Relaxed surfaces of AgHg2AlTe4 (I-4)

Miller indices refer to the conventional cell with roughly a = 6.4 Å, c = 12.8 Å. A slab's termination, or an adsorbate's site, needn't be the most stable one. Unless it was free, the lattice is the bulk crystal's, which may come from another functional.

A (001) slab (2 Ag, 2 Al, 4 Hg and 8 Te atoms), relaxed in r2SCAN with the first 6 atoms held:
16
Lattice="6.4133 0 0 0 6.4133 0 0 0 27.2441" pbc="T T F"
Te 4.685 1.535 11.97
Te 1.728 4.879 11.97
Hg 0 0 13.622
Ag 3.207 3.207 13.622
Te 1.535 1.728 15.274
Te 4.879 4.685 15.274
Ag 0 0 8.683
Te 1.987 1.693 8.794
Te 4.426 4.721 8.794
Hg 0 3.207 10.141
Al 3.207 0 10.403
Hg 3.207 0 16.729
Al 0 3.207 16.824
Te 5.183 1.486 18.492
Te 1.23 4.928 18.492
Hg 3.207 3.207 18.708

A (001) slab (2 Ag, 2 Al, 4 Hg and 8 Te atoms), relaxed in r2SCAN with the first 8 atoms held:
16
Lattice="6.4133 0 0 0 6.4133 0 0 0 25.5924" pbc="T T F"
Te 4.934 1.672 10.319
Te 1.479 4.741 10.319
Ag 0 0 11.97
Hg 3.207 3.207 11.97
Te 1.672 1.479 13.622
Te 4.741 4.934 13.622
Al 3.207 0 15.181
Hg 0 3.207 15.181
Te 2.114 2.287 7.151
Te 4.3 4.126 7.151
Al 0 3.207 8.739
Hg 3.207 0 8.84
Te 4.935 1.257 16.711
Te 1.479 5.157 16.711
Ag 3.207 3.207 16.898
Hg 0 0 20.068

A (102) slab (5 Ag, 5 Al, 10 Hg and 20 Te atoms), relaxed in r2SCAN with the first 8 atoms held:
40
Lattice="6.4133 0 0 0 18.1519 0 0 0 23.6779" pbc="T T F"
Te 1.535 0.065 11.738
Te 1.728 4.628 11.843
Ag 3.207 2.278 11.859
Al 3.207 6.816 11.859
Te 1.672 8.965 11.914
Hg 3.207 11.354 11.859
Te 1.479 13.607 11.94
Hg 3.207 15.892 11.859
Te 1.48 4.554 6.923
Te 1.664 13.498 7.015
Te 1.467 9.313 7.138
Te 1.344 0.011 7.371
Ag 2.585 6.888 7.801
Hg 2.837 2.416 7.97
Al 2.717 11.377 7.992
Hg 2.778 15.856 7.967
Hg 0.244 4.693 9.381
Ag 0.236 13.566 9.401
Hg 0.024 8.92 9.543
Te 4.793 11.413 9.501
Te 4.64 6.745 9.633
Te 5.006 15.877 9.629
Al 6.364 18.15 9.591
Te 4.988 2.234 9.713
Te 4.807 6.983 13.961
Te 4.817 2.173 14.133
Hg 6.319 4.606 14.086
Te 4.977 11.366 14.09
Al 6.395 13.608 14.164
Te 4.837 15.751 14.201
Hg 0.219 17.901 14.244
Ag 0.303 9.132 14.388
Al 2.779 2.309 15.651
Hg 2.729 6.909 15.81
Hg 2.732 11.329 15.8
Ag 2.631 15.92 15.835
Te 1.264 13.639 16.414
Te 1.554 4.418 16.471
Te 1.654 0.219 16.604
Te 1.516 9.092 16.862

A (101) slab (6 Ag, 6 Al, 12 Hg and 24 Te atoms), relaxed in r2SCAN with the first 26 atoms held:
48
Lattice="7.8618 0 0 -2.6301 11.7112 0 0 0 31.6134" pbc="T T F"
Ag 5.246 1.169 11.503
Ag 0 7.024 11.503
Te 3.976 3.567 12.089
Te -1.27 9.423 12.089
Hg 1.315 2.925 12.938
Hg 3.931 8.78 12.938
Te 0.064 5.376 13.737
Te 2.68 11.231 13.737
Hg 5.246 4.681 14.372
Hg 0 10.536 14.372
Te 1.202 1.144 15.18
Te 3.818 6.999 15.18
Al 6.561 0.581 15.807
Al 1.315 6.437 15.807
Te 5.264 2.78 16.483
Te 0.018 8.636 16.483
Ag 2.63 2.337 17.241
Ag 5.246 8.193 17.241
Te 1.36 4.736 17.826
Te 3.976 10.592 17.826
Hg 6.561 4.093 18.676
Hg 1.315 9.949 18.676
Te 2.694 0.689 19.475
Te 5.31 6.544 19.475
Hg 2.63 5.849 20.11
Hg -2.616 11.705 20.11
Te -2.119 10.39 7.683
Te 2.752 4.419 7.956
Hg 3.549 1.967 8.562
Hg 3.97 8.972 8.982
Te 6.457 6.021 9.216
Hg 0.234 3.849 9.3
Te 1.429 11.268 9.48
Al -1.162 11.055 10.005
Al 4.121 5.263 10.108
Te 2.671 7.41 10.726
Te 0.092 1.529 10.771
Te 6.498 2.352 20.92
Te 1.146 8.186 20.864
Al 3.919 1.962 21.492
Al -1.315 7.393 21.667
Te 5.077 9.653 22.137
Te 2.778 4.125 22.307
Ag 0.05 4.23 22.453
Ag 2.271 10.001 22.53
Hg -0.716 10.958 23.185
Te 4.127 0.564 23.786
Te -1.226 6.169 23.815

A (105) slab (5 Ag, 5 Al, 10 Hg and 20 Te atoms), relaxed in r2SCAN with the first 16 atoms held:
40
Lattice="6.4133 0 0 -3.2067 17.2716 0 0 0 27.7245" pbc="T T F"
Te -1.728 10.38 11.74
Ag 3.207 5.365 11.969
Te 4.879 0.17 12.271
Hg 0 12.512 12.565
Te 1.728 7.531 12.881
Hg 0 2.388 13.162
Te -1.672 14.696 13.371
Al 3.207 9.535 13.758
Te 4.685 4.427 14.124
Ag 0 16.683 14.354
Te 1.672 11.488 14.655
Hg 0 6.559 14.95
Te 1.728 1.577 15.265
Hg 3.207 13.706 15.546
Te 4.741 8.742 15.755
Al 3.207 3.582 16.142
Te 4.378 2.509 8.085
Ag 6.133 0.615 8.603
Te -1.786 15.993 9.241
Te 4.561 6.286 9.596
Al -0.723 3.991 9.719
Hg 3.22 0.69 10.009
Te 1.278 13.845 10.324
Ag 2.927 11.873 10.544
Te 1.436 3.367 10.93
Hg -0.401 7.885 11.202
Al 3.143 15.412 11.363
Te 1.359 15.681 16.489
Ag 0.212 10.633 16.929
Te 1.536 5.405 17.096
Hg -0.066 0.481 17.268
Hg 2.666 7.95 17.479
Te -1.51 12.766 17.616
Te 4.894 2.957 18.109
Al -0.107 14.792 18.582
Hg 3.148 1.162 19.005
Te 1.426 9.625 19.198
Hg 2.529 12.14 19.192
Te -1.886 16.595 19.555
Te 1.477 14.292 20.52
